Relaxed structures: In0.375Ga0.625As0.875Sb0.125/In0.25Al0.75As0.5Sb0.5 on InP(001)

Each layer is strained to the substrate's lattice, and an alloy is one quasirandom cell.

A superlattice of the two layers (Al18As32Ga15In15Sb16), relaxed in r2SCAN:
96
Lattice="8.3226 0 0 0 8.3226 0 0 0 35.9394" pbc="T T T"
Ga 4.161 4.24 0.83
In 4.133 8.261 0.842
In 8.32 4.188 0.885
In 0.03 8.3 0.921
As 2.198 4.196 2.343
As 6.122 4.182 2.309
As 6.221 0.013 2.411
As 2.104 0 2.498
Ga 6.19 2.126 3.71
Ga 6.206 6.229 3.693
Ga 2.135 2.137 3.777
Ga 2.12 6.215 3.781
As 8.286 2.198 5.046
As 8.286 6.151 5.015
As 4.204 6.244 5.133
As 4.203 2.091 5.188
Ga 4.251 4.198 6.523
Ga 8.219 4.2 6.485
Ga 4.249 8.294 6.528
In 8.238 8.312 6.503
Sb 2.064 4.229 7.961
As 6.242 4.249 7.956
As 6.143 8.232 8.068
Sb 2.176 8.251 8.088
In 6.202 2.115 9.497
Ga 6.205 6.201 9.484
In 2.109 2.125 9.713
Ga 2.106 6.193 9.654
As 8.28 6.228 10.89
As 4.195 6.125 11.006
As 8.257 2.076 11.095
As 4.221 2.19 11.201
Ga 4.189 4.202 12.576
In 8.299 4.209 12.568
In 4.194 8.273 12.554
In 8.288 8.257 12.555
As 2.183 4.179 14.02
As 6.142 4.191 14.063
As 2.081 8.306 14.09
As 6.241 8.298 14.167
Ga 2.105 2.09 15.411
Ga 6.222 2.113 15.432
Ga 2.122 6.23 15.416
Ga 6.205 6.212 15.475
As 0.022 6.141 16.73
As 4.164 2.061 16.836
As 0.004 2.161 16.762
As 4.141 6.247 16.859
Al 4.141 4.148 18.172
Al 0.03 4.174 18.176
Al 4.207 8.317 18.232
In 8.284 8.285 18.244
Sb 6.239 4.243 19.718
As 6.131 8.21 19.724
Sb 2.094 4.167 19.821
Sb 2.179 0.009 19.9
In 6.23 1.967 21.279
Al 6.134 6.346 21.304
Al 2.088 2.11 21.451
Al 2.199 6.229 21.457
As 4.216 6.276 22.864
Sb 8.282 6.276 22.855
Sb 0.023 2.041 23.055
Sb 4.135 2.062 23.062
Al 4.274 4.336 24.373
Al 8.194 4.225 24.492
Al 4.167 8.155 24.476
Al 0.01 8.241 24.599
Sb 2.116 4.281 25.888
As 6.19 4.311 25.898
As 2.125 8.152 25.896
As 6.212 8.181 25.889
In 6.151 2.08 27.305
In 2.205 1.963 27.406
Al 6.221 6.253 27.419
Al 2.105 6.329 27.518
As 8.303 6.232 28.789
As 4.189 6.28 28.873
Sb 8.304 2.12 29.02
As 4.217 2.033 29.063
Al 4.16 4.202 30.251
Al 0.017 4.365 30.36
Al 4.253 8.264 30.388
In 8.224 8.157 30.579
Sb 2.126 4.252 31.927
Sb 6.208 4.318 31.872
As 6.059 8.155 32.032
Sb 2.232 8.273 32.074
In 6.206 2.032 33.42
Al 2.108 2.143 33.493
Al 6.06 6.287 33.616
Al 2.248 6.21 33.694
Sb 8.299 6.262 35.015
Sb 0.066 2.066 35.084
Sb 4.09 2.182 35.183
As 4.174 6.156 35.208
